Relaxed surfaces of ZnBiSb (C2/m)

Miller indices refer to the conventional cell with roughly a = 6.4 Å, b = 6.2 Å, c = 9.2 Å, beta = 94.1°. A slab's termination, or an adsorbate's site, needn't be the most stable one. Unless it was free, the lattice is the bulk crystal's, which may come from another functional.

A (001) slab (4 Bi, 4 Sb and 4 Zn atoms), relaxed in r2SCAN with the first 4 atoms held:
12
Lattice="4.5089 0 0 -0.1731 4.5055 0 0 0 29.5312" pbc="T T F"
Bi 3.094 1.361 12.509
Sb 0.517 3.842 13.159
Sb 2.49 1.943 16.372
Bi -0.088 4.424 17.022
Sb 2.945 1.505 7.236
Bi 0.367 3.986 7.908
Zn 3.118 1.338 9.763
Zn 0.324 4.027 10.629
Zn 2.682 1.758 18.902
Zn -0.112 4.446 19.768
Bi 2.64 1.799 21.623
Sb 0.061 4.28 22.295

A (110) slab (8 Bi, 8 Sb and 8 Zn atoms), relaxed in r2SCAN with the first 12 atoms held:
24
Lattice="4.5089 0 0 0.4431 9.1521 0 0 0 30.4163" pbc="T T F"
Sb 1.23 5.822 11.731
Zn 1.032 8.345 12.038
Bi 0.625 1.936 12.132
Bi 3.634 6.376 13.784
Zn 3.67 9.119 13.877
Sb 3.03 2.491 14.185
Sb 1.057 5.612 16.231
Zn 0.859 8.136 16.539
Bi 0.452 1.726 16.633
Bi 3.461 6.167 18.284
Zn 3.497 8.909 18.378
Sb 2.857 2.281 18.686
Bi 1.305 4.398 7.555
Sb 1.062 8.413 7.673
Zn 1.108 1.745 7.914
Sb 3.592 4.962 9.483
Zn 3.081 2.445 9.628
Bi 3.33 8.832 9.636
Zn 1.005 5.657 20.788
Bi 1.2 8.422 20.781
Sb 0.494 3.141 20.934
Zn 2.978 6.357 22.502
Sb 3.467 8.841 22.743
Bi 2.781 3.705 22.861

A (22-3) slab (12 Bi, 12 Sb and 12 Zn atoms), relaxed in r2SCAN with the first 16 atoms held:
36
Lattice="4.5089 0 0 0.3669 22.2416 0 0 0 27.8926" pbc="T T F"
Zn 3.497 15.834 11.664
Sb 1.057 11.911 11.96
Sb 3.03 8.189 12.229
Zn 0.589 4.265 12.525
Bi 0.722 18.905 12.786
Bi 3.461 13.598 13.255
Zn 3.227 5.996 13.516
Sb 0.787 2.073 13.812
Sb 3.127 20.592 14.081
Zn 0.686 16.669 14.377
Bi 0.452 9.067 14.638
Bi 3.191 3.76 15.107
Zn 3.324 18.4 15.368
Sb 0.884 14.476 15.664
Sb 2.857 10.754 15.933
Zn 0.416 6.831 16.228
Bi 0.816 3.812 7.264
Sb 3.086 5.452 8.474
Zn 0.816 1.686 8.938
Bi 0.935 16.215 9.065
Zn 3.093 3.243 9.752
Sb 1.192 21.626 9.969
Sb 3.19 17.905 10.173
Zn 1.005 14.148 10.813
Bi 0.725 6.519 11.001
Bi 3.097 0.953 11.292
Bi 0.817 21.712 16.601
Bi 3.188 16.146 16.892
Zn 2.909 8.517 17.08
Sb 0.723 4.76 17.719
Sb 2.721 1.038 17.923
Zn 0.821 19.422 18.14
Bi 2.978 6.449 18.828
Zn 3.097 20.979 18.955
Sb 0.827 17.213 19.419
Bi 3.097 18.852 20.628

A (130) slab (12 Bi, 12 Sb and 12 Zn atoms), relaxed in r2SCAN with the first 12 atoms held:
36
Lattice="9.1628 0 0 -0.6541 10.2149 0 0 0 25.4634" pbc="T T F"
Sb 5.656 6.618 11.199
Zn 8.168 7.04 11.334
Bi 1.746 7.168 11.375
Bi 6.109 9.434 12.104
Zn -0.313 9.562 12.145
Sb 2.198 9.984 12.281
Sb 5.874 2.575 13.183
Zn 8.386 2.997 13.319
Bi 1.964 3.126 13.36
Bi 6.327 5.391 14.088
Zn -0.095 5.519 14.129
Sb 2.416 5.941 14.265
Sb 6.149 4.273 7.232
Bi 2.149 4.848 7.605
Zn 8.59 4.637 7.768
Bi 6.446 7.038 8.319
Sb 2.443 7.699 8.397
Zn -0.014 7.149 8.587
Sb 6.36 0.342 9.277
Bi 2.407 0.875 9.519
Zn 8.839 0.777 9.558
Bi 6.753 3.212 9.972
Zn 0.398 3.386 9.99
Sb 2.953 3.727 10.24
Sb 5.119 8.832 15.223
Zn 7.675 9.173 15.474
Bi 1.32 9.347 15.491
Bi 6.32 1.469 15.945
Zn 9.051 1.567 15.905
Sb 2.366 2.003 16.186
Zn 8.086 5.41 16.877
Sb 5.629 4.86 17.067
Bi 1.627 5.521 17.144
Zn 8.646 7.922 17.695
Bi 5.924 7.712 17.859
Sb 1.924 8.286 18.231

A (22-1) slab (10 Bi, 10 Sb and 10 Zn atoms), relaxed in r2SCAN with the first 12 atoms held:
30
Lattice="4.5089 0 0 0.7131 18.6456 0 0 0 26.0367" pbc="T T F"
Sb 3.473 13.767 11.298
Bi 0.625 3.852 11.648
Zn 3.67 11.244 11.608
Zn 0.589 1.168 12.22
Bi 3.634 8.56 12.179
Sb 1.5 17.29 12.53
Sb 3.03 4.886 13.507
Zn 3.227 2.363 13.817
Bi 0.895 13.616 13.857
Zn 0.859 10.932 14.429
Bi 3.904 18.324 14.388
Sb 1.057 8.409 14.739
Bi 0.826 2.99 7.168
Zn 0.849 0.388 7.898
Sb 1.603 16.522 7.974
Sb 3.096 4.048 8.898
Zn 3.182 1.514 9.285
Bi 1.191 12.807 9.503
Bi 3.877 17.442 9.809
Zn 1.244 10.164 10.187
Sb 1.342 7.644 10.34
Sb 3.187 14.533 15.697
Zn 3.286 12.012 15.85
Bi 0.652 4.734 16.228
Bi 3.339 9.369 16.534
Zn 0.634 2.017 16.752
Sb 1.434 18.128 17.138
Zn 2.967 3.143 18.139
Sb 2.927 5.654 18.063
Bi 2.991 0.54 18.868

A (11-1) slab (8 Bi, 8 Sb and 8 Zn atoms), relaxed in r2SCAN with the first 10 atoms held:
24
Lattice="4.5089 0 0 0.27 10.0109 0 0 0 30.3973" pbc="T T F"
Zn 0.589 2.913 12.494
Sb 3.03 6.823 12.929
Sb 0.787 0.52 13.354
Zn 3.227 4.431 13.789
Bi 3.191 1.939 14.938
Bi 0.452 7.241 15.459
Zn 0.416 4.749 16.609
Sb 2.857 8.659 17.044
Sb 0.614 2.356 17.468
Zn 3.054 6.266 17.903
Bi 0.886 3.526 7.271
Zn 0.88 1.126 8.527
Sb 3.159 4.938 8.729
Sb 1.126 8.681 9.092
Zn 3.17 2.52 9.602
Bi 3.415 9.985 10.687
Bi 0.72 5.431 11.409
Bi 2.923 3.748 18.988
Bi 0.499 9.205 19.711
Zn 0.473 6.66 20.795
Sb 2.517 0.498 21.306
Sb 0.484 4.241 21.668
Zn 2.763 8.054 21.87
Bi 2.758 5.653 23.127

A (210) slab (16 Bi, 16 Sb and 16 Zn atoms), relaxed in r2SCAN with the first 18 atoms held:
48
Lattice="9.1628 0 0 -0.4361 14.0864 0 0 0 26.2322" pbc="T T F"
Bi 6.109 7.799 11.294
Zn 8.85 7.861 11.414
Sb 5.656 0.886 11.547
Sb 2.198 8.065 11.808
Zn 8.168 1.091 11.94
Bi 1.746 1.153 12.06
Bi 5.891 12.066 12.733
Zn 8.632 12.128 12.853
Sb 5.438 5.154 12.986
Sb 1.98 12.332 13.247
Zn 7.95 5.358 13.379
Bi 1.528 5.42 13.499
Bi 6.109 2.248 14.172
Zn 8.85 2.31 14.292
Sb 5.22 9.422 14.425
Sb 2.198 2.514 14.685
Zn 7.731 9.626 14.818
Bi 1.31 9.688 14.938
Sb 5.882 2.503 7.18
Zn 8.326 2.498 7.843
Bi 1.926 2.586 7.797
Sb 5.749 6.69 8.552
Bi 6.451 0.028 8.763
Zn 9.114 0.292 9.136
Zn 8.211 6.559 9.123
Bi 1.789 6.782 9.142
Sb 2.456 0.031 9.24
Bi 6.245 3.992 9.729
Zn -0.103 4.016 9.917
Sb 5.516 10.588 10.143
Sb 2.452 4.118 10.286
Zn 7.986 10.653 10.654
Bi 1.547 10.819 10.696
Bi 5.871 6.667 15.536
Zn 8.596 6.833 15.578
Sb 4.966 13.369 15.946
Sb 1.903 6.898 16.089
Zn 7.521 13.471 16.315
Bi 1.173 13.495 16.503
Sb 5.399 3.369 16.992
Zn 7.903 3.108 17.096
Bi 5.629 10.705 17.09
Zn 8.37 10.927 17.11
Bi 1.404 3.372 17.469
Sb 1.669 10.796 17.68
Bi 5.928 0.814 18.435
Zn 8.692 0.902 18.389
Sb 1.973 0.897 19.052

A (20-1) slab (10 Bi, 10 Sb and 10 Zn atoms), relaxed in r2SCAN with the first 12 atoms held:
30
Lattice="6.2529 0 0 3.1264 9.514 0 0 0 29.3189" pbc="T T F"
Sb 6.253 5.083 12.228
Zn 6.253 2.571 12.666
Bi 3.126 4.549 12.723
Zn 3.126 1.926 13.531
Bi 3.126 9.462 13.474
Sb 6.253 8.928 13.969
Sb 3.126 5.982 15.35
Zn 3.126 3.47 15.788
Bi 6.253 5.449 15.845
Bi 3.126 0.847 16.596
Zn 6.253 2.826 16.653
Sb 6.253 0.314 17.091
Sb 6.253 8.491 7.535
Zn 3.126 1.487 7.946
Bi 3.126 9.094 8.14
Sb 3.126 3.877 8.94
Bi 6.253 3.6 9.686
Bi 6.253 8.661 10.517
Zn 6.253 0.999 10.557
Zn 3.126 1.922 10.676
Sb 3.126 7.787 10.805
Sb 6.253 7.123 18.514
Zn 3.126 3.475 18.643
Zn 6.253 4.398 18.762
Bi 3.126 6.25 18.802
Bi 6.253 1.797 19.633
Sb 3.126 1.52 20.379
Bi 6.253 5.817 21.179
Zn 3.126 3.909 21.373
Sb 3.126 6.42 21.784

A (131) slab (12 Bi, 12 Sb and 12 Zn atoms), relaxed in r2SCAN with the first 14 atoms held:
36
Lattice="10.0145 0 0 3.5395 9.6043 0 0 0 26.4199" pbc="T T F"
Sb 6.652 4.202 11.092
Sb 4.707 8.734 11.466
Zn 9.038 3.601 11.759
Bi 8.013 6.664 12.11
Bi 1.515 2.632 12.379
Zn 10.505 5.696 12.73
Sb 4.821 0.562 13.023
Sb 2.877 5.094 13.397
Zn 10.747 9.565 13.69
Bi 6.182 3.024 14.041
Bi 3.224 8.596 14.31
Zn 8.674 2.055 14.66
Sb 6.53 6.526 14.954
Sb 1.046 1.454 15.328
Sb 6.781 1.678 7.227
Zn 9.002 1.05 8.242
Bi 8.064 4.103 8.417
Bi 1.532 0.146 8.69
Zn 10.44 3.102 9.255
Sb 8.49 7.692 9.259
Sb 2.888 2.639 9.604
Bi 6.283 0.654 9.993
Zn 10.812 7.135 10.095
Bi 3.315 6.212 10.623
Zn 12.363 9.351 10.663
Zn 8.889 5.91 15.757
Bi 7.922 9.048 15.796
Zn 10.44 8.126 16.325
Bi 11.429 5.002 16.427
Sb 4.809 3.017 16.816
Zn 7.272 2.554 17.165
Sb 12.762 7.568 17.161
Bi 6.166 5.51 17.73
Bi 9.648 1.553 18.002
Zn 8.71 4.607 18.178
Sb 10.931 3.978 19.193

A (13-1) slab (12 Bi, 12 Sb and 12 Zn atoms), relaxed in r2SCAN with the first 14 atoms held:
36
Lattice="10.2358 0 0 -5.6017 9.317 0 0 0 25.898" pbc="T T F"
Bi 3.422 1.426 10.878
Bi 1.441 5.977 11.125
Zn 1.488 8.666 11.669
Sb 4.221 5.167 11.875
Sb 6.829 1.853 12.076
Zn 3.961 7.671 12.282
Bi -0.626 1.044 12.826
Bi -2.608 5.594 13.072
Zn -2.561 8.284 13.616
Sb 0.173 4.784 13.822
Sb 2.78 1.47 14.023
Zn -0.088 7.288 14.229
Bi 5.561 0.661 14.773
Bi 3.579 5.211 15.02
Bi -0.903 6.795 7.409
Sb 1.875 5.963 8.072
Zn 4.704 0.052 8.275
Sb 4.497 2.569 8.289
Zn 1.575 8.367 8.788
Bi 7.259 1.76 9.106
Bi 5.353 6.307 9.311
Sb -2.068 5.434 9.782
Zn -4.79 8.942 10.027
Sb 0.587 2.138 10.235
Zn -2.208 7.975 10.261
Zn 3.608 7.98 15.637
Sb 6.414 4.5 15.663
Zn -4.046 7.013 15.872
Sb 9.069 1.204 16.116
Bi 1.649 0.331 16.587
Bi -0.258 4.878 16.793
Zn -0.175 7.588 17.11
Sb 2.505 4.069 17.609
Zn 2.297 6.585 17.623
Sb 5.126 0.675 17.826
Bi 2.303 9.159 18.489

A (11-3) slab (10 Bi, 10 Sb and 10 Zn atoms), relaxed in r2SCAN with the first 18 atoms held:
30
Lattice="4.5089 0 0 -0.0762 15.9666 0 0 0 29.6451" pbc="T T F"
Sb 0.96 1.103 11.469
Bi 3.364 3.135 12.096
Zn 0.589 6.404 12.079
Zn 3.227 8.372 12.406
Bi 0.452 11.641 12.39
Sb 2.857 13.673 13.016
Sb 0.787 4.796 14.049
Bi 3.191 6.829 14.676
Zn 0.416 10.098 14.659
Zn 3.054 12.066 14.986
Bi 0.279 15.335 14.969
Sb 2.76 1.4 15.596
Sb 0.614 8.49 16.629
Zn 0.243 13.792 17.239
Bi 3.018 10.523 17.256
Bi 0.182 3.062 17.549
Zn 2.881 15.759 17.566
Sb 2.587 5.094 18.176
Bi 0.697 4.054 7.227
Sb 2.941 6.015 7.678
Zn 0.819 2.777 9.602
Zn 3.404 4.677 9.808
Bi 0.608 7.868 9.791
Sb 2.897 9.836 10.351
Sb 0.574 12.327 19.294
Zn 0.142 1.52 19.837
Bi 2.862 14.295 19.854
Zn 2.727 3.42 20.043
Sb 0.605 0.181 21.967
Bi 2.849 2.143 22.418

A (11-2) slab (10 Bi, 10 Sb and 10 Zn atoms), relaxed in r2SCAN with the first 18 atoms held:
30
Lattice="4.5089 0 0 0.0969 12.5409 0 0 0 32.1297" pbc="T T F"
Sb 3.03 9.076 11.546
Bi 3.364 2.037 11.762
Zn 0.589 5.239 12.418
Zn 3.227 7.098 13.143
Bi 0.452 10.3 13.799
Sb 0.787 3.261 14.015
Sb 2.857 12.16 14.83
Bi 3.191 5.121 15.046
Zn 0.416 8.323 15.702
Zn 3.054 10.182 16.427
Bi 0.182 0.843 17.083
Sb 0.614 6.345 17.299
Sb 2.587 2.703 18.115
Bi 3.018 8.205 18.331
Zn 0.243 11.408 18.987
Zn 2.784 0.725 19.712
Bi 4.518 3.928 20.368
Sb 0.44 9.429 20.584
Bi 0.791 4.11 7.268
Sb 3.046 5.916 8.151
Zn 0.868 2.306 9.269
Zn 3.477 4.124 9.934
Bi 0.703 7.242 10.572
Sb 1.036 0.247 10.697
Sb 2.337 5.717 21.432
Bi 2.767 11.263 21.558
Zn 4.405 1.841 22.195
Zn 2.505 3.658 22.861
Sb 0.327 0.048 23.979
Bi 2.582 1.854 24.861

A (13-2) slab (12 Bi, 12 Sb and 12 Zn atoms), relaxed in r2SCAN with the first 16 atoms held:
36
Lattice="10.0145 0 0 1.5874 10.1119 0 0 0 26.1605" pbc="T T F"
Bi 5.298 6.297 10.898
Sb 8.725 0.852 11.019
Sb 6.659 8.898 11.474
Bi 10.086 3.453 11.595
Zn 2.806 6.736 11.961
Zn 4.273 9.009 12.366
Bi 5.42 2.18 12.732
Sb 10.434 6.846 12.853
Sb 6.781 4.781 13.308
Bi 1.781 9.448 13.429
Zn 2.928 2.619 13.795
Zn 4.394 4.891 14.2
Bi 7.129 8.174 14.566
Sb 0.541 2.729 14.687
Sb 6.902 0.663 15.142
Bi 1.903 5.33 15.262
Bi 3.426 4.218 7.466
Sb 4.784 6.829 7.906
Zn 1.088 4.608 8.787
Zn 2.55 6.873 9.079
Bi 3.548 0.131 9.227
Sb 8.636 4.798 9.29
Sb 5.006 2.729 9.505
Bi 10.025 7.374 9.927
Zn 1.153 0.592 10.428
Zn 2.629 3.003 10.492
Zn 4.46 0.923 15.732
Zn 4.571 8.625 15.669
Bi 7.19 4.254 16.234
Sb 2.195 8.898 16.655
Bi 2.065 1.384 16.934
Sb 8.58 6.829 16.87
Zn 4.651 4.754 17.082
Zn 6.112 7.019 17.374
Sb 2.417 4.798 18.254
Bi 3.775 7.409 18.695

A (132) slab (12 Bi, 12 Sb and 12 Zn atoms), relaxed in r2SCAN with the first 16 atoms held:
36
Lattice="10.2358 0 0 2.7242 10.043 0 0 0 26.822" pbc="T T F"
Zn 5.514 3.06 11.24
Bi 2.994 1.009 11.284
Bi 11.748 6.385 11.924
Zn 9.228 4.334 11.969
Sb 5.774 0.786 12.365
Sb 4.919 7.429 12.65
Zn 1.465 3.881 13.046
Bi 9.181 1.83 13.091
Bi 7.7 7.207 13.731
Zn 5.18 5.156 13.776
Sb 1.726 1.608 14.172
Sb 11.106 8.251 14.457
Bi 5.132 2.652 14.898
Zn 7.652 4.703 14.853
Bi 3.651 8.028 15.538
Zn 11.367 5.977 15.582
Sb 6.629 4.902 7.305
Bi 9.421 4.682 8.375
Zn 6.853 2.823 8.71
Sb 2.673 5.781 9.178
Bi 6.892 0.264 9.654
Zn 9.282 2.37 9.776
Bi 5.527 5.53 10.031
Zn 2.936 3.565 10.361
Sb 9.689 0.041 10.685
Sb 9.015 6.547 10.682
Sb 7.865 2.49 16.14
Sb 7.191 8.996 16.137
Zn 3.709 5.472 16.461
Bi 1.118 3.507 16.791
Zn 7.599 6.667 17.046
Bi 9.988 8.773 17.168
Sb 3.972 3.256 17.644
Zn 10.028 6.214 18.112
Bi 7.46 4.355 18.447
Sb 10.251 4.135 19.517

A (310) slab (12 Bi, 12 Sb and 12 Zn atoms), relaxed in r2SCAN with the first 12 atoms held:
36
Lattice="9.1628 0 0 -0.218 9.9237 0 0 0 25.9715" pbc="T T F"
Sb 5.438 9.568 11.315
Zn 7.95 9.713 11.734
Bi 1.528 9.757 11.861
Bi 6.109 6.52 12.068
Zn 8.85 6.564 12.195
Sb 2.198 6.709 12.614
Sb 5.438 3.658 13.357
Zn 7.95 3.803 13.777
Bi 1.528 3.847 13.904
Bi 6.109 0.61 14.11
Zn 8.85 0.654 14.237
Sb 2.198 0.799 14.656
Sb 5.947 1.87 7.244
Zn 8.388 1.743 7.906
Bi 1.99 1.808 7.878
Bi 6.281 9.107 8.444
Sb 2.28 8.975 8.916
Zn 8.943 9.29 8.868
Sb 5.729 5.662 9.232
Zn 8.192 5.447 9.8
Bi 1.775 5.635 9.859
Bi 6.304 2.835 10.028
Zn -0.03 2.862 10.205
Sb 2.538 2.832 10.598
Sb 5.099 7.534 15.373
Zn 7.667 7.505 15.766
Bi 1.333 7.532 15.944
Bi 5.861 4.732 16.112
Zn 8.607 4.92 16.171
Sb 1.908 4.705 16.739
Zn 7.856 1.077 17.103
Sb 5.357 1.392 17.055
Bi 1.355 1.26 17.528
Bi 5.647 8.559 18.093
Zn 8.411 8.624 18.066
Sb 1.69 8.497 18.728
